Relaxed surfaces of TiP2O7 (P-1)

Miller indices refer to the conventional cell with roughly a = 5.0 Å, b = 6.6 Å, c = 8.2 Å, alpha = 69.0°, beta = 88.7°, gamma = 88.6°. A slab's termination, or an adsorbate's site, needn't be the most stable one. Unless it was free, the lattice is the bulk crystal's, which may come from another functional.

A (001) slab (28 O, 8 P and 4 Ti atoms), relaxed in r2SCAN+rVV10:
40
Lattice="5.1177 0 0 0.2397 6.5569 0 0 0 29.5519" pbc="T T F"
O 4.119 4.789 7.094
P 3.925 4.081 8.345
O 2.551 3.391 8.576
O 4.999 3.019 8.734
O 2.859 0.749 8.824
Ti 1.399 1.996 9.033
O 0.242 0.404 9.054
P 3.982 0.1 9.616
O 4.005 5.092 9.644
O 1.541 2.097 10.844
O 3.894 0.527 11.094
O 1.764 4.088 12.209
P 1.456 2.542 12.298
O 5.173 2.36 12.832
O 0.844 6.263 12.87
Ti 4.093 0.731 12.969
O 2.53 1.874 13.123
P 1.826 5.214 13.339
O 3.254 5.716 13.313
O 1.437 4.554 14.64
O 4.332 0.855 14.912
P 3.943 0.196 16.213
O 2.755 6.25 16.239
O 3.239 3.536 16.429
Ti 1.676 4.679 16.583
O 0.596 3.05 16.72
O 5.165 5.703 16.682
O 4.005 1.322 17.343
P 4.313 2.867 17.254
O 1.875 4.882 18.458
O 4.228 3.313 18.708
O 1.764 0.318 19.908
P 1.787 5.31 19.936
Ti 4.37 3.414 20.519
O 0.409 5.006 20.497
O 2.91 4.661 20.728
O 0.77 2.391 20.818
O 3.218 2.019 20.976
P 1.844 1.328 21.207
O 1.65 0.62 22.458

A (1-10) slab (42 O, 12 P and 6 Ti atoms), relaxed in r2SCAN+rVV10 with the first 24 atoms held:
60
Lattice="8.0822 0 0 -2.4102 8.117 0 0 0 26.8718" pbc="T T F"
O 5.316 1.429 11.242
O 3.927 6.763 11.4
O -0.459 6.154 11.58
O 0.562 3.372 11.738
P 5.387 1.63 12.736
P 0.203 6.148 12.948
O 1.702 6.265 12.858
O 6.36 2.723 13.14
O 3.915 4.64 13.09
O 3.935 2.137 13.161
Ti 3.56 6.54 13.269
O 0.47 1.148 13.388
O 5.615 0.336 13.484
Ti 0.114 3.06 13.603
O 5.397 6.878 13.731
O -0.261 7.464 13.711
O -0.241 4.961 13.782
P 3.471 3.453 13.924
O 1.972 3.336 14.014
P -1.713 7.971 14.136
O 3.112 6.229 15.134
O 4.133 3.447 15.292
O -0.253 2.838 15.472
O 0.769 0.055 15.63
O 5.176 4.85 7.077
O 1.811 1.606 7.565
P 5.351 4.926 8.512
P 2.491 1.35 8.82
O 4.04 1.482 8.852
O -1.648 5.909 9.051
O 3.837 7.978 9.19
O 5.61 3.574 9.25
O 4.009 5.443 9.28
Ti 5.77 1.737 9.475
O 0.499 4.381 9.48
O -0.196 8.083 9.494
O -0.428 2.041 9.832
Ti 0.007 6.265 9.778
O 1.907 6.548 9.927
O 2.041 2.411 9.995
P 3.416 6.726 9.951
P 0.62 3.072 10.24
P 3.054 6.529 16.632
P 0.258 2.875 16.92
O 1.767 3.053 16.945
O 1.633 7.19 16.876
O 4.102 7.56 17.04
Ti 3.667 3.336 17.094
O 3.87 1.518 17.378
O 3.175 5.22 17.392
Ti -2.096 7.863 17.397
O -0.335 4.157 17.591
O 6.146 6.027 17.622
O -0.163 1.623 17.682
O 5.322 3.692 17.821
O 2.045 0.002 18.02
P 3.594 0.133 18.052
P 6.406 4.675 18.36
O 1.863 7.995 19.307
O 6.58 4.751 19.795

A (012) slab (42 O, 12 P and 6 Ti atoms), relaxed in r2SCAN+rVV10:
60
Lattice="5.1177 0 0 0.1538 12.8936 0 0 0 26.6298" pbc="T T F"
O 3.021 5.11 7.415
O 0.376 5.187 7.394
O 1.762 0.409 7.975
P 4.276 4.732 8.212
Ti 1.718 6.193 8.271
O 3.011 7.659 8.503
O 0.441 7.67 8.579
O 4.328 3.371 8.778
P 4.266 7.337 9.284
P 1.852 0.534 9.421
O 4.253 5.758 9.488
O 1.697 5.357 9.818
O 3.227 1.084 9.953
O 0.805 1.518 10.065
O 1.802 12.092 10.224
Ti 4.392 2.336 10.583
O 4.206 7.835 10.737
O 2.859 3.556 11.131
P 1.706 4.49 11.159
O 0.732 9.658 11.193
O 0.346 3.908 11.343
O 3.394 10.136 11.264
P 4.493 9.174 11.654
Ti 1.847 11.163 11.794
O 1.94 5.692 12.154
O 4.419 1.567 12.363
O 0.249 12.039 12.474
O 2.927 12.558 12.631
P 4.175 0.161 12.88
O 4.432 8.658 13.048
O 1.97 10.208 13.581
P 2.074 5.812 13.75
O 3.475 6.309 13.999
O 1.035 6.827 14.156
O 1.829 4.406 14.267
O 4.308 0.281 14.476
Ti 4.555 7.703 14.836
P 1.909 9.692 14.975
O 0.785 2.065 15.287
O 3.008 8.731 15.365
O 0.552 9.209 15.437
P 4.543 1.483 15.471
O 3.39 2.416 15.499
O 2.197 11.031 15.893
Ti 1.857 3.637 16.046
O 4.6 6.775 16.406
O 0.326 4.455 16.565
O 3.021 4.889 16.677
O 4.551 0.616 16.812
O 1.995 0.215 17.142
P 4.397 5.438 17.209
P 2.136 11.53 17.345
O 1.92 2.602 17.852
O 0.844 11.196 18.051
O 3.391 11.208 18.127
P 1.973 1.241 18.418
Ti 4.684 12.674 18.359
O 4.487 5.564 18.655
O 0.755 0.786 19.236
O 3.227 0.863 19.215

A (001) slab (42 O, 12 P and 6 Ti atoms), relaxed in r2SCAN+rVV10 with the first 22 atoms held:
60
Lattice="5.1177 0 0 0.2397 6.5569 0 0 0 37.161" pbc="T T F"
O 1.467 4.521 14.593
O 4.302 0.888 14.959
P 3.941 0.188 16.256
O 2.764 6.217 16.263
O 3.225 3.483 16.447
Ti 1.673 4.61 16.503
O 0.564 3.033 16.734
O 5.189 5.698 16.661
P 4.296 2.859 17.327
O 4.005 1.298 17.402
O 1.883 4.781 18.407
O 4.212 3.333 18.754
O 1.85 0.26 19.759
P 1.798 5.255 19.834
O 0.413 5.081 20.427
O 0.906 2.416 20.5
Ti 4.421 3.505 20.658
O 2.87 4.632 20.714
P 1.914 1.369 20.905
O 3.33 1.897 20.898
O 1.553 0.669 22.202
O 4.628 3.593 22.568
O 4.116 4.824 7.142
P 3.932 4.115 8.394
O 2.56 3.421 8.631
O 5.009 3.053 8.772
O 2.867 0.775 8.862
O 0.247 0.431 9.078
Ti 1.405 2.018 9.058
P 3.992 0.134 9.658
O 4.016 5.125 9.694
O 1.534 2.091 10.872
O 3.916 0.576 11.131
O 1.769 4.127 12.171
P 1.466 2.579 12.31
O 5.193 2.404 12.872
O 0.853 6.3 12.906
Ti 4.104 0.783 13.02
O 2.55 1.933 13.143
P 1.844 5.239 13.313
O 3.267 5.746 13.309
P 4.25 2.876 23.848
O 2.827 2.369 23.852
O 3.545 6.181 24.018
Ti 1.751 0.774 24.141
O 0.123 1.814 24.255
O 0.901 5.711 24.289
P 4.628 5.536 24.851
O 4.326 3.988 24.99
O 1.939 0.982 26.03
O 4.561 6.024 26.289
P 1.862 1.424 27.503
O 2.078 2.99 27.467
O 0.49 1.126 28.083
Ti 4.689 6.097 28.103
O 2.988 0.782 28.299
O 1.086 5.062 28.389
O 3.534 4.693 28.53
P 2.163 3.999 28.767
O 1.978 3.29 30.02

A (1-10) slab (70 O, 20 P and 10 Ti atoms), relaxed in r2SCAN+rVV10 with the first 40 atoms held:
100
Lattice="8.0822 0 0 -2.4102 8.117 0 0 0 34.6561" pbc="T T F"
O 5.615 0.336 13.484
Ti 0.114 3.06 13.603
O 5.397 6.878 13.731
O -0.261 7.464 13.711
O -0.241 4.961 13.782
P 3.471 3.453 13.924
O 1.972 3.336 14.014
P -1.713 7.971 14.136
O 3.112 6.229 15.134
O 4.133 3.447 15.292
O -0.253 2.838 15.472
O 0.769 0.055 15.63
P 3.183 6.43 16.628
P 0.409 2.831 16.84
O 1.908 2.949 16.75
O 4.122 1.324 16.982
O 4.155 7.523 17.033
O 1.731 6.938 17.053
Ti 3.767 3.224 17.161
O -1.735 5.948 17.28
O 3.411 5.137 17.376
Ti -2.09 7.861 17.495
O 5.603 3.561 17.623
O -0.055 4.147 17.603
O -0.035 1.644 17.674
P 3.677 0.137 17.816
O 2.179 0.019 17.906
P 6.575 4.654 18.028
O 3.318 2.912 19.026
O 4.34 0.13 19.184
O 5.625 7.638 19.364
O -1.435 4.856 19.522
P 3.389 3.114 20.52
O -0.296 7.749 20.642
P -1.795 7.631 20.732
O 1.937 3.621 20.945
O 4.362 4.207 20.925
O 1.918 6.124 20.874
Ti 1.563 8.024 21.053
O 6.554 2.631 21.172
O 5.177 4.805 7.09
O 1.787 1.595 7.558
P 5.333 4.92 8.525
P 2.466 1.346 8.815
O 4.013 1.487 8.852
O -1.675 5.915 9.056
O 3.801 7.995 9.187
O 5.576 3.589 9.304
O 3.979 5.459 9.258
Ti 5.726 1.751 9.516
O 0.465 4.379 9.522
O -0.22 8.083 9.498
O -0.457 2.028 9.817
Ti -0.023 6.269 9.795
O 1.879 6.549 9.918
P 3.383 6.736 9.93
O 2.015 2.409 9.986
P 0.59 3.05 10.242
O 5.271 1.463 11.275
O 3.901 6.773 11.383
O -0.476 6.165 11.593
O 0.535 3.295 11.753
P 5.374 1.642 12.786
O 1.702 6.267 12.83
P 0.212 6.149 12.964
O 3.921 4.63 13.077
O 3.915 2.119 13.187
O 6.332 2.741 13.174
Ti 3.577 6.531 13.232
O 0.461 1.143 13.388
O 3.625 1.825 21.268
Ti 6.181 4.554 21.424
O 5.836 0.226 21.482
O 0.171 0.848 21.469
O 5.837 6.454 21.579
P 1.464 4.936 21.692
O -0.026 4.817 21.826
P 6.795 1.325 21.87
O 1.141 7.789 22.903
O 2.152 4.919 23.063
O 5.857 4.312 23.273
O 6.897 1.505 23.381
P 1.086 8.035 24.414
O 2.072 0.558 24.67
P 6.375 4.348 24.726
O -0.202 4.535 24.738
O 4.543 0.939 24.839
Ti 1.7 4.816 24.861
Ti 6.443 1.216 25.14
O 1.211 6.706 25.134
O 1.896 3.002 25.158
O 5.779 5.625 25.398
O 4.183 7.496 25.352
O 5.957 3.09 25.469
O 3.351 5.169 25.6
O 0.073 1.48 25.804
P 1.62 1.622 25.841
P 4.425 6.165 26.131
O 2.299 1.373 27.098
O 4.581 6.28 27.566
